Relaxed structures: MgLaCuP2

In MgLaCuP2, a fraction x of the P atoms was replaced by As. Every composition used one cell of 15 atoms with 6 of these sites, and the atoms and the lattice relaxed.

MgLaCuP2 (P3m1), relaxed in r2SCAN (VASP):
{"group": "P3m1", "cell": {"a": 4.144, "c": 6.918}, "sites": [["Cu", "1b", "1/3", "2/3", 0.3411], ["La", "1a", 0, 0, 0.0004], ["Mg", "1c", "2/3", "1/3", 0.5979], ["P", "1b", "1/3", "2/3", 0.7221], ["P", "1c", "2/3", "1/3", 0.2408]]}

MgLaCuP2 (P3m1), relaxed in PBEsol (GPAW):
{"group": "P3m1", "cell": {"a": 4.115, "c": 6.837}, "sites": [["Cu", "1c", "2/3", "1/3", 0.66], ["La", "1a", 0, 0, 0.9999], ["Mg", "1b", "1/3", "2/3", 0.4008], ["P", "1b", "1/3", "2/3", 0.7614], ["P", "1c", "2/3", "1/3", 0.2755]]}

Mg3La3Cu3As2P4 (Cm), relaxed in PBEsol (GPAW):
{"group": "Cm", "cell": {"a": 7.199, "b": 12.465, "c": 6.895, "beta": 90.12}, "sites": [["As", "2a", 0.1684, 0.5, 0.2386], ["As", "2a", 0.4998, 0.5, 0.7237], ["Cu", "2a", 0.0131, 0, 0.3341], ["Cu", "4b", 0.4947, 0.1724, 0.3407], ["La", "2a", 0.3317, 0, 0.0002], ["La", "4b", 0.3343, 0.3307, 0.0001], ["Mg", "2a", 0.1573, 0.5, 0.6045], ["Mg", "4b", 0.1699, 0.1705, 0.5972], ["P", "4b", 0.1669, 0.1664, 0.238], ["P", "4b", 0.4991, 0.1672, 0.727]]}

Mg3La3Cu3As2P4 (Cm), relaxed in HSE06 (VASP):
{"group": "Cm", "cell": {"a": 7.285, "b": 12.614, "c": 6.961, "beta": 90.08}, "sites": [["As", "2a", 0.1679, 0.5, 0.2378], ["As", "2a", 0.4999, 0.5, 0.7245], ["Cu", "2a", 0.012, 0, 0.3356], ["Cu", "4b", 0.495, 0.172, 0.3422], ["La", "2a", 0.3318, 0, 0.0006], ["La", "4b", 0.3343, 0.3308, 0.0004], ["Mg", "2a", 0.1581, 0.5, 0.6033], ["Mg", "4b", 0.1698, 0.1702, 0.5961], ["P", "4b", 0.1669, 0.1665, 0.237], ["P", "4b", 0.4992, 0.1671, 0.7269]]}

Mg3La3Cu3As5P (P31m), relaxed in PBEsol (GPAW):
{"group": "P31m", "cell": {"a": 7.316, "c": 6.955}, "sites": [["As", "2b", "1/3", "2/3", 0.7252], ["As", "3c", 0, 0.666, 0.2359], ["Cu", "1a", 0, 0, 0.347], ["Cu", "2b", "1/3", "2/3", 0.3387], ["La", "3c", 0, 0.3315, 0.9978], ["Mg", "3c", 0, 0.6743, 0.6011], ["P", "1a", 0, 0, 0.7278]]}

Mg3La3Cu3As5P (P31m), relaxed in HSE06 (VASP):
{"group": "P31m", "cell": {"a": 7.384, "c": 7.026}, "sites": [["As", "2b", "1/3", "2/3", 0.7255], ["As", "3c", 0, 0.6662, 0.2356], ["Cu", "1a", 0, 0, 0.3471], ["Cu", "2b", "1/3", "2/3", 0.3405], ["La", "3c", 0, 0.3317, 0.9981], ["Mg", "3c", 0, 0.6741, 0.5998], ["P", "1a", 0, 0, 0.7277]]}

MgLaCuAs2 (P3m1), relaxed in r2SCAN (VASP):
{"group": "P3m1", "cell": {"a": 4.268, "c": 7.079}, "sites": [["As", "1b", "1/3", "2/3", 0.2385], ["As", "1c", "2/3", "1/3", 0.7255], ["Cu", "1c", "2/3", "1/3", 0.3398], ["La", "1a", 0, 0, 0.0004], ["Mg", "1b", "1/3", "2/3", 0.5982]]}

MgLaCuAs2 (P3m1), relaxed in PBEsol (GPAW):
{"group": "P3m1", "cell": {"a": 4.24, "c": 6.996}, "sites": [["As", "1b", "1/3", "2/3", 0.2716], ["As", "1c", "2/3", "1/3", 0.7638], ["Cu", "1b", "1/3", "2/3", 0.6619], ["La", "1a", 0, 0, 0.9999], ["Mg", "1c", "2/3", "1/3", 0.4003]]}

MgLaCuAs2 (P3m1), relaxed in HSE06 (VASP):
{"group": "P3m1", "cell": {"a": 4.284, "c": 7.066}, "sites": [["As", "1b", "1/3", "2/3", 0.2359], ["As", "1c", "2/3", "1/3", 0.7281], ["Cu", "1c", "2/3", "1/3", 0.3396], ["La", "1a", 0, 0, 0.0003], ["Mg", "1b", "1/3", "2/3", 0.5986]]}
